Relaxed surfaces of Al3GaO6 (Pna21)

Miller indices refer to the conventional cell with roughly a = 4.9 Å, b = 8.4 Å, c = 9.0 Å. A slab's termination, or an adsorbate's site, needn't be the most stable one. Unless it was free, the lattice is the bulk crystal's, which may come from another functional.

A (011) slab (24 Al, 8 Ga and 48 O atoms), relaxed in r2SCAN with the first 34 atoms held:
80
Lattice="4.8602 0 0 0 12.328 0 0 0 25.8422" pbc="T T F"
O 0.756 3.08 10.654
O 1.674 9.244 10.654
Al 3.994 2.321 11.033
Al 3.296 8.485 11.033
O 4.693 0.623 11.075
O 2.597 6.787 11.075
Ga 1.541 0.293 11.547
Ga 0.889 6.457 11.547
O 3.191 4.02 11.64
O 4.099 10.184 11.64
O 2.553 1.682 12.166
O 4.738 7.846 12.166
Al 1.523 3.302 12.294
Al 0.907 9.466 12.294
O 0.761 5.029 12.724
O 1.669 11.193 12.724
O 4.773 2.612 13.119
O 2.518 8.776 13.119
Al 3.953 4.327 13.394
Al 3.337 10.491 13.394
O 3.186 5.947 13.731
O 4.104 12.111 13.731
Al 3.365 1.441 13.954
O 2.343 3.455 14.023
Al 3.926 7.605 13.954
O 0.088 9.619 14.023
Al 1.564 5.515 14.462
Al 0.866 11.679 14.462
O 1.695 0.959 14.565
O 0.735 7.123 14.565
O 0.123 4.34 15.018
O 2.308 10.504 15.018
Al 0.935 2.539 15.132
Al 1.495 8.703 15.132
O 3.189 2.993 6.826
O 4.101 9.157 6.826
O 3.025 0.075 7.335
O 4.265 6.239 7.335
Al 3.741 4.487 7.464
Al 3.549 10.651 7.464
Al 3.782 1.653 7.773
Al 3.509 7.817 7.773
O 0.489 4.105 8.004
O 1.941 10.269 8.004
O 0.667 1.36 8.204
O 1.763 7.524 8.204
Al 0.965 5.87 8.371
Al 1.465 12.034 8.371
O 2.55 4.879 8.793
O 4.74 11.043 8.793
Al 1.45 2.93 8.977
Al 0.98 9.094 8.977
O 3.121 2.264 9.373
O 4.17 8.428 9.373
O 0.199 5.856 9.974
O 2.231 12.02 9.974
Ga 3.375 5.313 10.38
Ga 3.915 11.477 10.38
O 4.164 1.84 15.48
O 3.126 8.004 15.48
O 2.206 5.434 16.186
O 0.224 11.598 16.186
Ga 3.903 4.905 16.514
Ga 3.387 11.069 16.514
O 1.772 2.605 16.718
O 0.658 8.769 16.718
Al 3.418 1.834 17.106
Al 3.872 7.998 17.106
O 2.669 0.199 17.381
O 4.621 6.363 17.381
O 4.043 3.477 17.594
O 3.248 9.641 17.594
Ga 1.51 5.941 17.95
Ga 0.92 12.105 17.95
Al 0.788 3.025 18.151
Al 1.642 9.189 18.151
O 0.068 1.359 18.34
O 2.362 7.523 18.34
O 1.465 4.42 18.892
O 0.965 10.584 18.892

A (010) slab (24 Al, 8 Ga and 48 O atoms), relaxed in r2SCAN:
80
Lattice="4.8602 0 0 0 9.0203 0 0 0 31.0493" pbc="T T F"
O 0.152 3.57 6.832
O 2.725 5.572 6.992
Al 1.381 4.615 7.448
Ga 4.091 2.736 8.086
O 2.311 3.21 8.34
Al 3.549 6.247 8.312
O 4.423 0.868 8.412
O 0.461 5.897 8.49
O 2.521 7.911 8.628
Al 1.027 8.942 8.743
O 4.7 3.337 9.822
O 2.962 5.605 9.886
Al 3.446 8.996 9.946
O 1.839 0.96 9.959
Ga 1.567 2.801 9.961
O 0.157 7.962 9.982
Al 1.352 6.48 10.063
Al 3.935 4.523 11.021
O 2.352 7.871 11.185
O 4.181 0.923 11.33
O 0.652 5.395 11.313
O 2.518 3.334 11.438
Al 0.909 0.063 11.627
Al 3.39 1.947 12.614
Al 1.482 4.427 12.645
Ga 3.335 7.241 12.581
O 3.141 5.4 12.661
O 0.185 7.812 12.723
O 1.736 1.167 12.767
O 4.74 3.371 12.775
O 2.323 3.363 14.024
O 4.149 1.172 14.117
Al 0.961 1.933 14.249
Al 3.924 4.434 14.151
O 0.735 5.398 14.151
O 2.617 7.806 14.173
Ga 0.91 7.238 14.302
Al 3.323 0.062 15.288
O 0.106 3.335 15.356
O 1.701 0.876 15.541
O 3.159 5.386 15.508
O 4.754 7.845 15.694
Al 1.537 4.572 15.761
Ga 3.951 2.728 16.748
Al 3.9 6.443 16.8
O 4.126 0.888 16.898
O 2.243 3.296 16.876
O 0.711 5.682 16.932
Al 0.936 8.944 16.898
O 2.537 7.873 17.026
O 4.675 3.302 18.326
O 3.125 5.677 18.283
O 0.12 7.881 18.274
O 1.719 0.89 18.388
Al 1.47 6.458 18.436
Al 3.378 8.937 18.405
Ga 1.525 2.73 18.468
Al 3.952 4.573 19.423
O 2.343 7.844 19.612
O 4.208 0.885 19.736
O 0.679 5.433 19.719
O 2.508 3.361 19.864
Al 0.925 0.013 20.028
Al 3.508 1.97 20.986
O 4.703 3.452 21.068
Al 1.414 4.485 21.104
O 3.021 5.471 21.091
Ga 3.293 7.312 21.088
O 1.898 1.095 21.164
O 0.161 7.847 21.227
Al 3.833 4.432 22.307
O 2.339 3.401 22.421
O 4.399 1.387 22.56
O 0.437 5.378 22.637
Al 1.311 1.737 22.737
O 2.549 7.721 22.71
Ga 0.769 7.246 22.963
Al 3.479 0.105 23.602
O 2.135 1.062 24.058
O 4.709 8.08 24.217

A (112) slab (48 Al, 16 Ga and 96 O atoms), relaxed in r2SCAN with the first 65 atoms held:
160
Lattice="9.7075 0 0 -4.8409 12.3356 0 0 0 27.0268" pbc="T T F"
O 1.396 3.16 11.146
Al -2.209 7.561 11.224
O 3.445 9.287 11.19
O -1.147 9.183 11.301
Al 3.064 7.395 11.401
Al 1.917 1.341 11.487
Ga 5.163 9.84 11.468
Ga -0.322 3.476 11.679
O 2.781 11.807 11.661
O 2.044 5.924 11.784
O 6.894 5.925 11.783
O -2.013 12.007 11.853
Al 2.793 4.269 12.002
O 1.181 8.408 12.087
O 6.173 8.462 12.121
O 3.514 2.137 12.198
Al 2.048 10.218 12.237
Al 9.051 0.37 12.321
O 8.426 2.097 12.333
Al 0.49 6.631 12.427
Al 4.617 0.204 12.498
Ga 6.693 2.623 12.593
O 4.466 4.771 12.592
O 0.375 10.841 12.696
O -0.355 4.94 12.817
O 5.196 11.078 12.849
O 3.689 7.527 13.123
O -1.106 7.395 13.172
Al -0.563 9.333 13.185
O 1.227 1.124 13.283
O 5.942 1.162 13.335
Al -2.028 5.71 13.415
O 2.06 3.805 13.627
Ga 5.422 7.823 13.63
Al -2.838 11.728 13.576
O 6.854 4.011 13.813
O -2.053 10.115 13.904
O 2.797 10.116 13.903
O 3.555 0.394 14.111
Al 2.971 2.284 14.13
O 8.67 0.29 14.222
Al 5.065 4.691 14.3
O 1.011 6.417 14.266
O 6.127 6.313 14.377
Al 0.631 4.525 14.477
Ga 2.729 6.971 14.544
Al 4.351 10.806 14.563
O 0.348 8.937 14.738
Ga 6.953 0.606 14.755
O -0.39 3.054 14.861
O 4.461 3.055 14.86
O 5.261 9.137 14.93
Al 0.36 1.399 15.079
O -1.252 5.538 15.163
O 3.74 5.592 15.197
Al -0.386 7.348 15.313
O -3.76 11.602 15.274
Al 1.777 9.835 15.397
O 1.152 11.562 15.409
Al 7.764 3.761 15.504
Al -2.657 9.67 15.574
O 2.032 1.901 15.668
Ga -0.581 12.089 15.669
O -2.058 7.972 15.773
O 6.919 2.07 15.894
O 3.384 0.949 6.826
O -2.829 9.139 7.329
Ga 4.849 1.039 7.773
O -1.194 6.398 7.774
O 2.897 3.908 7.94
O -4.11 11.84 7.98
Ga 2.124 0.702 8.091
O 4.144 6.138 8.084
Al -1.788 7.998 8.084
O 1.074 11.981 8.143
Al -3.911 10.101 8.258
O 0.684 1.969 8.455
Al 4.464 4.314 8.575
O -0.312 8.881 8.638
O 4.424 8.915 8.586
Al 0.1 10.602 8.643
O 5.303 2.573 8.657
Ga 2.412 6.036 8.676
O -1.4 11.392 8.968
Al 9.33 0.581 9.127
O 1.034 4.98 9.125
Al 5.134 7.297 9.057
Al 1.752 3.236 9.154
O 3.408 11.365 9.208
O 6.062 4.816 9.256
Ga -0.716 5.569 9.271
O 7.688 1.485 9.415
Al 3.03 9.64 9.445
Al 6.961 3.159 9.538
O -2.871 7.618 9.515
O 2.123 7.734 9.61
O 2.828 1.65 9.745
O 1.294 10.171 9.981
O -3.584 10.279 10.032
Al 2.003 12.291 10.019
O -1.24 3.988 10.089
O 3.773 4.073 10.333
Al 0.442 8.464 10.307
Al 4.398 2.247 10.533
O 4.504 6.712 10.602
Ga -1.904 10.722 10.575
O -0.447 6.869 10.679
O 0.366 0.616 10.817
O 5.259 0.625 10.766
O 5.974 3.179 11.069
Al 5.4 5.131 11.076
O 2.74 8.209 15.897
O 3.567 10.607 16.221
O 6.204 4.478 16.298
O 1.242 4.615 16.265
Al 6.741 6.533 16.285
O -1.314 10.619 16.427
Al 5.209 2.825 16.518
O -0.368 0.995 16.712
Al 4.463 8.876 16.705
Ga 2.974 5.043 16.753
O 4.397 1.174 16.871
O 0.394 7.284 16.919
O 5.236 7.216 16.96
O -3.713 9.864 17.234
Al 2.568 1.823 17.318
Al -4.295 11.745 17.314
O 1.313 9.83 17.383
Al 7.819 1.598 17.472
O 8.321 3.44 17.494
O 3.708 3.48 17.462
Al 1.935 8.05 17.727
Ga 0.349 3.993 17.797
O -2.073 6.039 17.81
O 2.039 0.236 17.876
Ga -0.425 10.047 17.985
Al 2.938 10.786 17.997
O 6.903 0.172 18.074
Al 6.75 4.447 18.149
O 2.969 6.329 18.115
O 6.154 2.558 18.205
O 3.433 8.963 18.195
Al -0.575 6.993 18.412
Al 5.301 0.892 18.517
O 1.587 2.827 18.485
Al 4.893 6.725 18.671
O -1.37 8.639 18.663
O 4.368 11.483 18.663
O -0.3 11.645 18.943
O 5.364 5.069 18.972
O 0.179 5.35 18.999
Ga -3.183 9.328 19.136
Al 3.168 3.361 19.314
O 1.1 7.597 19.322
O 3.738 1.618 19.447
Al -1.947 12.179 19.367
Al 1.769 5.974 19.535
O 5.617 7.904 19.679
O -2.683 10.809 20.034
O 2.679 4.701 20.251

A (110) slab (36 Al, 12 Ga and 72 O atoms), relaxed in r2SCAN:
120
Lattice="9.0203 0 0 0 9.7075 0 0 0 28.0806" pbc="T T F"
O 3.244 5.276 6.957
Al 4.332 6.477 7.301
O 4.299 8.157 7.371
O 5.785 5.871 8.122
O 0.505 0.973 8.189
O 4.173 3.207 8.332
O 7.874 3.953 8.322
Ga 5.934 4.005 8.421
Al 2.7 4.479 8.447
Al 4.696 9.373 8.485
O 5.813 1.015 8.659
Al 8.832 2.428 8.771
O 1.337 5.733 8.779
O 1.334 3.337 9.305
O 3.415 0.511 9.407
Ga 1.52 0.252 9.499
Al 8.833 5.16 9.451
Al 4.553 2.028 9.7
Ga 6.282 6.828 9.666
O 3.51 5.34 9.846
O 8.076 6.766 9.779
O 1.289 8.206 9.836
O 5.621 8.546 9.849
O 7.769 1.939 10.07
Al 2.275 6.696 10.051
Al 6.826 0.426 10.169
O 5.758 3.517 10.199
Ga 1.726 2.873 11.073
O 8.317 4.431 11.071
O 5.763 5.899 11.146
Al 0.038 7.73 11.101
O 5.398 1.021 11.188
O 1.164 1.15 11.156
O 3.59 2.841 11.156
Al 4.495 4.583 11.192
O 8.057 9.251 11.153
Al 7.167 3.078 11.337
O 3.389 7.611 11.264
O 1.233 6.225 11.45
Al 4.414 9.039 11.481
Al 8.992 0.566 12.449
Al 4.51 1.903 12.645
O 1.237 3.723 12.605
Al 0.058 5.134 12.63
Ga 6.315 6.713 12.648
O 8.151 6.864 12.613
O 5.711 8.432 12.571
O 3.524 0.374 12.653
O 7.825 2.018 12.657
O 5.653 3.478 12.652
O 3.66 5.236 12.677
Al 2.632 6.75 12.723
O 1.101 8.554 12.758
O 7.87 4.478 13.947
O 1.204 6.16 13.873
O 1.124 1.076 13.959
O 3.588 2.801 14.048
Al 4.578 4.454 14.028
Al 2.494 9.36 13.953
Ga 6.257 9.39 14.006
O 8.098 9.365 14.032
O 5.634 1.383 14.121
Ga 1.747 2.777 14.075
Al 7.004 2.807 14.128
Al 0.068 7.712 14.053
O 3.36 7.689 14.133
O 5.714 6.006 14.207
O 5.611 3.613 15.322
O 3.315 0.441 15.423
Al 0 0.556 15.435
O 8.034 2.085 15.427
Al 7.142 5.417 15.357
Ga 1.805 5.454 15.432
O 8.17 6.931 15.404
O 1.143 8.689 15.428
O 1.201 3.734 15.509
O 3.641 5.303 15.468
Al 4.569 7.032 15.451
O 5.747 8.444 15.475
Al 4.482 1.893 15.632
Al 8.924 3.128 16.599
O 5.743 5.941 16.63
Al 2.657 9.089 16.744
O 7.899 4.555 16.817
O 5.674 1.309 16.925
O 0.888 1.438 16.892
O 3.547 2.916 16.927
O 1.253 6.268 16.935
Al 9.005 7.583 16.889
O 8.1 9.326 16.924
Al 4.548 4.437 16.98
O 3.807 7.735 17.009
Ga 6.237 9.294 17.008
Al 2.316 2.033 17.911
O 1.248 8.65 17.881
O 3.259 0.52 18.011
Al 6.785 5.47 18.03
O 1.111 3.621 18.232
O 5.799 3.96 18.245
O 8.02 6.827 18.235
O 3.566 5.4 18.302
Al 0.042 0.431 18.38
Ga 1.772 5.339 18.414
Ga 6.03 2.207 18.582
Al 4.323 7.007 18.63
O 7.925 1.948 18.674
O 5.844 8.829 18.776
Al 4.322 0.031 19.31
O 5.847 6.434 19.302
O 1.303 1.444 19.422
Al 0.186 2.794 19.595
Al 7.21 7.687 19.634
Ga 1.424 8.162 19.66
O 8.683 8.959 19.748
O 3.364 8.213 19.758
O 5.015 1.486 19.892
O 1.275 6.295 19.958
O 8.809 4.01 20.709
Al 8.842 5.69 20.779
O 7.754 6.891 21.123
